Relaxed surfaces of SiHf2B (I41md)

Miller indices refer to the conventional cell with roughly a = 3.5 Å, c = 18.5 Å. A slab's termination, or an adsorbate's site, needn't be the most stable one. Unless it was free, the lattice is the bulk crystal's, which may come from another functional.

A (001) slab (4 B, 8 Hf and 4 Si atoms), relaxed in r2SCAN with the first 8 atoms held:
16
Lattice="3.5361 0 0 0 3.5361 0 0 0 32.0279" pbc="T T F"
Hf 0 1.768 12.241
B 1.768 0 12.956
Si 1.768 1.768 14.24
Hf 0 0 15.046
Hf 1.768 1.768 16.982
B 0 0 17.697
Si 1.768 0 18.981
Hf 0 1.768 19.787
Hf 0 0 7.591
B 1.768 1.768 8.213
Si 0 1.768 9.542
Hf 1.768 0 10.285
Hf 1.768 0 21.739
B 0 1.768 22.399
Si 0 0 23.767
Hf 1.768 1.768 24.388

A (112) slab (10 B, 20 Hf and 10 Si atoms), relaxed in r2SCAN with the first 12 atoms held:
40
Lattice="5.0007 0 0 0 9.8065 0 0 0 25.5523" pbc="T T F"
B 0 3.309 10.799
B 3.751 8.212 10.799
Si 3.751 4.232 12.335
Si 0 9.135 12.335
Hf 2.5 0.107 12.541
Hf 1.25 5.011 12.541
Hf 0 1.98 13.035
Hf 3.751 6.883 13.035
B 2.5 2.671 13.217
B 1.25 7.574 13.217
Si 1.25 3.594 14.753
Si 2.5 8.498 14.753
Si 0.061 0.561 7.363
Si 3.69 5.464 7.363
Hf 2.55 1.392 7.755
Hf 1.201 6.295 7.755
Hf 4.947 3.229 8.283
Hf 3.804 8.132 8.283
B 2.462 3.958 8.384
B 1.289 8.861 8.384
Si 1.233 4.868 9.93
Si 2.518 9.772 9.93
Hf 0.021 0.751 10.09
Hf 3.73 5.655 10.09
Hf 2.497 2.609 10.618
Hf 1.253 7.512 10.618
Hf 3.742 4.315 15.03
Hf 0.009 9.218 15.03
Hf 2.579 1.388 15.464
B 0.097 1.993 15.519
Hf 1.171 6.291 15.464
B 3.653 6.896 15.519
Hf 1.196 3.794 17.363
Hf 2.554 8.697 17.363
Hf 0.125 0.885 17.702
Hf 3.625 5.788 17.702
Si 3.646 3.071 17.769
Si 0.104 7.974 17.769
B 2.507 1.373 17.877
B 1.244 6.276 17.877

A (110) slab (10 B, 20 Hf and 10 Si atoms), relaxed in r2SCAN:
40
Lattice="5.0007 0 0 -2.5004 9.4824 0 0 0 26.2517" pbc="T T F"
Si 0.124 0.597 7.391
Hf 2.587 1.517 7.581
Hf -0.067 3.409 7.747
B 2.567 3.962 7.675
Si 1.369 5.568 8.17
Hf -1.193 6.111 8.768
Hf 1.365 8.167 8.799
B -1.198 8.87 8.764
Si 2.493 0.633 10.027
Hf -0.015 1.421 10.014
Hf 2.403 3.394 10.028
B -0.118 4.009 10.125
Hf 1.206 6.123 11.135
Hf -1.267 8.085 11.226
B 1.241 8.803 11.235
Si -1.301 5.338 11.26
Si -0.038 0.611 12.533
Hf 2.458 1.414 12.525
Hf -0.057 3.345 12.535
B 2.442 4.053 12.546
Si 1.213 5.353 13.719
Hf -1.293 6.155 13.726
Hf 1.193 8.086 13.716
B -1.309 8.794 13.706
Si 2.45 0.597 14.992
Hf 2.484 3.344 15.025
B -0.009 4.062 15.017
Hf -0.044 1.382 15.116
B 1.132 8.75 16.126
Si -1.258 5.374 16.224
Hf 1.235 6.162 16.238
Hf -1.348 8.135 16.224
Hf 2.557 1.37 17.484
Hf 0.115 3.426 17.452
B 2.552 4.129 17.488
Si 0.119 0.827 18.081
Hf 1.183 8.15 18.504
B -1.183 8.703 18.577
Hf -1.164 6.258 18.671
Si 1.375 5.338 18.861

A (114) slab (10 B, 20 Hf and 10 Si atoms), relaxed in r2SCAN with the first 16 atoms held:
40
Lattice="5.0007 0 0 2.5004 10.7202 0 0 0 25.4591" pbc="T T F"
Si 2.5 8.94 10.817
Hf 6.251 6.588 10.991
Hf 5.001 9.652 11.193
B 3.751 7.22 11.324
Si 3.751 2.996 11.923
Hf 5.001 0.645 12.097
Hf 1.25 3.709 12.299
B 2.5 1.277 12.43
Si 5.001 7.773 13.029
Hf 3.751 5.422 13.202
Hf 2.5 8.486 13.405
B 6.251 6.054 13.536
Si 1.25 1.83 14.135
Hf 5.001 10.199 14.308
Hf 3.751 2.542 14.511
B 5.001 0.111 14.642
Si 3.645 5.327 7.358
Hf 4.877 2.968 7.837
Hf 6.168 5.997 7.968
B 2.431 3.757 8.148
Si 5.07 10.048 8.458
Hf 3.785 7.7 8.859
Hf 0.062 0.063 9.009
B 6.265 8.374 9.14
Hf 2.521 1.802 9.787
Si 1.221 4.159 9.772
Hf 3.726 4.911 10.08
B 4.994 2.395 10.172
Si 2.5 6.638 15.26
Hf 1.188 4.278 15.372
B 3.696 4.902 15.712
Hf 5.017 7.325 15.745
Hf 2.576 9.121 16.419
Si 3.687 0.607 16.631
B 4.932 9.694 16.647
Hf 1.203 1.375 16.699
Hf 3.552 3.168 17.496
Si 4.904 5.33 17.635
B 1.206 3.727 17.741
Hf 2.382 5.965 17.747

A (116) slab (12 B, 24 Hf and 12 Si atoms), relaxed in r2SCAN with the first 16 atoms held:
48
Lattice="5.0007 0 0 0 12.0906 0 0 0 25.5643" pbc="T T F"
Hf 1.25 5.583 11.422
Hf 0 11.628 11.422
Si 3.751 1.881 11.682
Si 2.5 7.926 11.682
B 2.5 0.098 11.865
B 3.751 6.143 11.865
Hf 1.25 2.513 12.181
Hf 0 8.558 12.181
Hf 3.751 4.032 13.383
Hf 2.5 10.077 13.383
Si 1.25 0.33 13.643
Si 0 6.375 13.643
B 1.25 4.592 13.826
B 0 10.637 13.826
Hf 3.751 0.962 14.142
Hf 2.5 7.007 14.142
Si 3.638 4.98 7.58
Si 2.613 11.025 7.58
Hf 4.851 2.574 7.657
Hf 1.4 8.62 7.657
B 2.435 3.291 8.095
B 3.816 9.336 8.095
Hf 1.149 5.539 8.316
Hf 0.101 11.584 8.316
Hf 2.53 1.11 9.357
Hf 3.721 7.156 9.357
Si 1.215 3.427 9.769
Si 0.035 9.472 9.769
B 4.988 1.619 9.851
B 1.263 7.665 9.851
Hf 3.72 4.117 10.205
Hf 2.531 10.162 10.205
Hf 1.205 2.505 15.311
Hf 0.045 8.55 15.311
Si 2.524 4.839 15.626
Si 3.727 10.885 15.626
B 3.717 3.05 15.752
B 2.534 9.096 15.752
Hf 0.046 5.439 16.206
Hf 1.204 11.485 16.206
Hf 3.614 1.008 17.193
Hf 2.637 7.054 17.193
B 1.252 1.573 17.544
B 4.999 7.619 17.544
Si 4.933 3.147 17.734
Si 1.318 9.192 17.734
Hf 2.411 3.722 17.946
Hf 3.84 9.767 17.946
